Relaxed surfaces of CaB2O4 (Pbcn)

Miller indices refer to the conventional cell with roughly a = 11.6 Å, b = 4.3 Å, c = 6.2 Å. A slab's termination, or an adsorbate's site, needn't be the most stable one. Unless it was free, the lattice is the bulk crystal's, which may come from another functional.

A (210) slab (32 B, 16 Ca and 64 O atoms), relaxed in r2SCAN:
112
Lattice="6.1904 0 0 0 14.4221 0 0 0 29.4895" pbc="T T F"
O 1.058 12.632 7.503
O 4.925 1.599 7.821
O 0.926 0.585 7.999
B 0.144 1.696 8.035
B 0.951 13.664 8.286
O 0.596 2.894 8.402
B 4.192 0.965 8.835
O 4.139 14.019 8.778
Ca 4.732 3.732 8.918
Ca 1.776 11.188 8.975
O 2.771 4.711 9.317
O 4.445 7.719 9.588
O 3.846 11.81 9.577
O 1.03 13.337 9.723
O 3.696 1.749 9.816
B 3.066 7.934 9.764
O 2.607 9.181 9.783
B 4.043 13.107 9.793
O 2.245 6.919 10.193
B 2.4 5.537 10.256
Ca 1.672 2.704 10.414
O 5.366 5.723 10.47
B 5.202 7.094 10.601
Ca 4.63 10.013 10.684
O 0.596 10.789 10.987
B 0.837 13.894 10.953
O 5.636 3.499 11.121
O 4.167 13.657 11.097
O 0.602 0.735 11.295
B 5.491 4.763 11.488
O 2.041 4.976 11.507
O 5.654 7.849 11.601
Ca 4.698 1.496 12.011
B 0.812 11.589 12.034
O 0.952 12.964 12.049
Ca 1.517 8.64 12.234
O 4.077 11.654 12.323
B 3.954 13.044 12.323
O 2.628 2.398 12.591
O 5.34 5.249 12.786
B 2.286 5.448 12.775
O 3.653 9.453 12.891
O 2.567 6.695 13.143
B 3.86 10.7 13.317
O 0.95 10.922 13.266
O 3.685 13.796 13.381
B 2.372 3.106 13.671
O 2.187 4.485 13.793
Ca 4.644 7.469 13.835
Ca 1.561 0.116 13.928
O 5.322 3.178 13.926
B 5.445 4.556 14.003
O 0.565 8.279 14.396
O 5.673 0.955 14.541
O 3.952 11.169 14.609
B 0.759 11.376 14.567
B 5.431 2.198 14.922
O 2.239 2.404 14.881
O 0.517 12.618 14.948
O 5.626 5.294 15.094
B 0.746 9.018 15.486
O 0.869 10.395 15.563
Ca 4.629 13.458 15.561
Ca 1.546 6.105 15.654
O 4.003 9.089 15.696
B 3.818 10.467 15.818
O 2.506 14.2 16.109
O 5.241 2.651 16.223
B 2.33 2.873 16.173
O 3.624 6.878 16.346
O 2.537 4.121 16.598
B 3.905 8.126 16.715
O 0.851 8.325 16.703
O 3.562 11.175 16.899
B 2.236 0.53 17.166
O 2.114 1.92 17.166
Ca 4.674 4.934 17.255
O 5.238 0.61 17.44
B 5.379 1.984 17.456
Ca 1.493 12.078 17.478
O 0.537 5.725 17.888
O 4.15 8.597 17.982
B 0.7 8.81 18.001
O 5.588 12.839 18.194
O 0.554 10.074 18.368
O 2.024 14.339 18.392
O 5.594 2.785 18.502
B 5.353 14.102 18.536
Ca 1.561 3.561 18.806
B 0.988 6.48 18.889
O 0.824 7.851 19.02
Ca 4.519 10.869 19.076
B 3.79 8.037 19.233
O 3.946 6.655 19.296
B 2.147 0.467 19.697
O 3.584 4.393 19.706
B 3.124 5.639 19.726
O 2.495 11.824 19.673
O 5.16 0.237 19.766
O 2.344 1.764 19.912
O 1.746 5.855 19.901
O 3.419 8.862 20.172
Ca 4.414 2.386 20.515
Ca 1.458 9.842 20.572
B 1.999 12.608 20.655
O 2.051 13.977 20.712
O 5.594 10.679 21.088
B 5.239 14.331 21.204
B 6.046 11.878 21.454
O 5.264 12.989 21.491
O 1.266 11.975 21.669
O 5.132 0.942 21.986

A (120) slab (40 B, 20 Ca and 80 O atoms), relaxed in r2SCAN with the first 54 atoms held:
140
Lattice="6.1904 0 0 0 23.5945 0 0 0 26.1021" pbc="T T F"
B 3.877 1.284 11.018
O 0.561 11.827 11.033
Ca 1.548 22.603 11.046
O 0.924 14.233 11.146
O 3.656 23.59 11.22
B 3.877 14.395 11.261
O 0.561 3.764 11.723
B 0.781 12.959 11.682
O 4.019 13.121 11.796
B 0.781 2.475 11.924
Ca 4.643 4.751 11.896
O 3.656 15.527 11.909
O 4.019 2.283 11.973
O 2.171 18.978 12.022
O 2.534 5.734 12.087
Ca 1.548 16.51 12.099
B 5.409 18.786 12.071
O 2.171 8.14 12.2
B 5.409 8.302 12.314
O 5.629 17.497 12.273
B 2.314 6.866 12.735
O 5.266 7.028 12.849
O 2.534 21.265 12.776
Ca 4.643 22.252 12.949
O 5.629 9.434 12.962
O 5.266 19.785 13.026
B 2.314 19.977 12.977
B 3.877 12.692 13.125
O 0.924 12.884 13.076
O 0.561 23.236 13.14
Ca 1.548 10.417 13.153
O 0.924 2.047 13.253
O 3.656 11.404 13.326
B 3.877 2.209 13.367
B 0.781 0.773 13.788
O 0.561 15.172 13.829
O 4.019 0.935 13.902
O 3.656 3.341 14.016
B 0.781 13.884 14.031
Ca 4.643 16.159 14.003
O 2.171 6.791 14.129
O 4.019 13.692 14.08
Ca 1.548 4.324 14.206
B 5.409 6.599 14.178
O 2.534 17.142 14.193
O 2.171 19.549 14.306
O 5.629 5.311 14.379
B 5.409 19.71 14.42
B 2.314 18.274 14.841
O 2.534 9.079 14.882
O 5.266 18.436 14.956
B 2.314 7.791 15.084
Ca 4.643 10.066 15.056
O 5.629 20.842 15.069
O 0.484 4.721 7.845
O 2.799 6.896 7.761
O 4.923 3.119 8.007
Ca 4.598 5.645 8.02
O 1.394 8.889 8.014
B 0.09 3.509 8.183
B 0.051 9.008 8.429
B 2.138 7.767 8.456
O 5.604 7.769 8.657
O 5.719 10.18 8.71
O 1.716 13.743 8.946
O 2.612 22.11 8.885
O 0.45 0.35 9.038
O 0.918 2.73 8.975
Ca 1.534 11.191 9.024
O 4.382 20.545 9.042
O 3.529 12.213 9.083
Ca 4.667 23.01 9.073
B 4.132 3.004 9.163
B 3.062 13.434 9.249
B 3.005 20.898 9.205
O 0.33 15.723 9.451
B 0.75 1.494 9.585
O 4.023 1.715 9.687
O 3.606 4.104 9.698
B 0.945 14.62 9.757
O 2.071 7.566 9.892
O 3.797 14.466 9.863
O 2.178 20.07 9.933
Ca 1.539 5.091 9.996
B 5.473 7.365 9.989
Ca 4.648 16.791 10.086
O 5.511 6.059 10.228
O 2.595 17.685 10.151
B 5.139 20.458 10.22
O 2.539 9.823 10.629
B 2.358 18.887 10.623
Ca 4.631 10.872 10.668
O 5.254 19.172 10.735
O 5.617 21.565 10.788
O 5.301 8.38 10.916
B 2.284 8.538 10.852
O 0.99 1.489 10.984
O 5.201 7.586 15.118
B 3.907 0.537 15.25
O 0.89 0.695 15.187
O 0.574 11.104 15.314
O 0.936 13.497 15.367
Ca 1.56 21.797 15.434
B 3.833 13.782 15.479
O 3.651 22.846 15.473
O 0.679 3.016 15.874
B 1.051 12.211 15.882
O 3.595 14.984 15.952
Ca 1.542 15.878 16.016
B 0.718 1.71 16.114
Ca 4.652 3.984 16.106
O 4.12 1.509 16.21
O 4.013 12.6 16.169
O 2.394 18.203 16.239
B 5.245 18.049 16.345
O 2.585 4.97 16.404
O 2.167 7.36 16.415
B 5.441 7.58 16.517
O 5.861 16.946 16.651
B 2.058 6.071 16.939
B 3.185 11.771 16.897
B 3.128 19.236 16.853
Ca 1.524 9.659 17.029
O 2.662 20.456 17.019
O 5.273 6.344 17.127
O 5.74 8.725 17.064
O 1.808 12.125 17.06
Ca 4.656 21.479 17.078
O 3.579 10.56 17.217
O 4.474 18.926 17.156
O 0.587 1.306 17.445
O 0.471 22.489 17.392
B 4.053 1.308 17.646
B 6.14 0.067 17.673
B 6.1 5.566 17.919
O 4.796 0.186 18.088
Ca 1.592 3.43 18.082
O 1.267 5.956 18.095
O 3.391 2.178 18.341
O 5.707 4.354 18.257
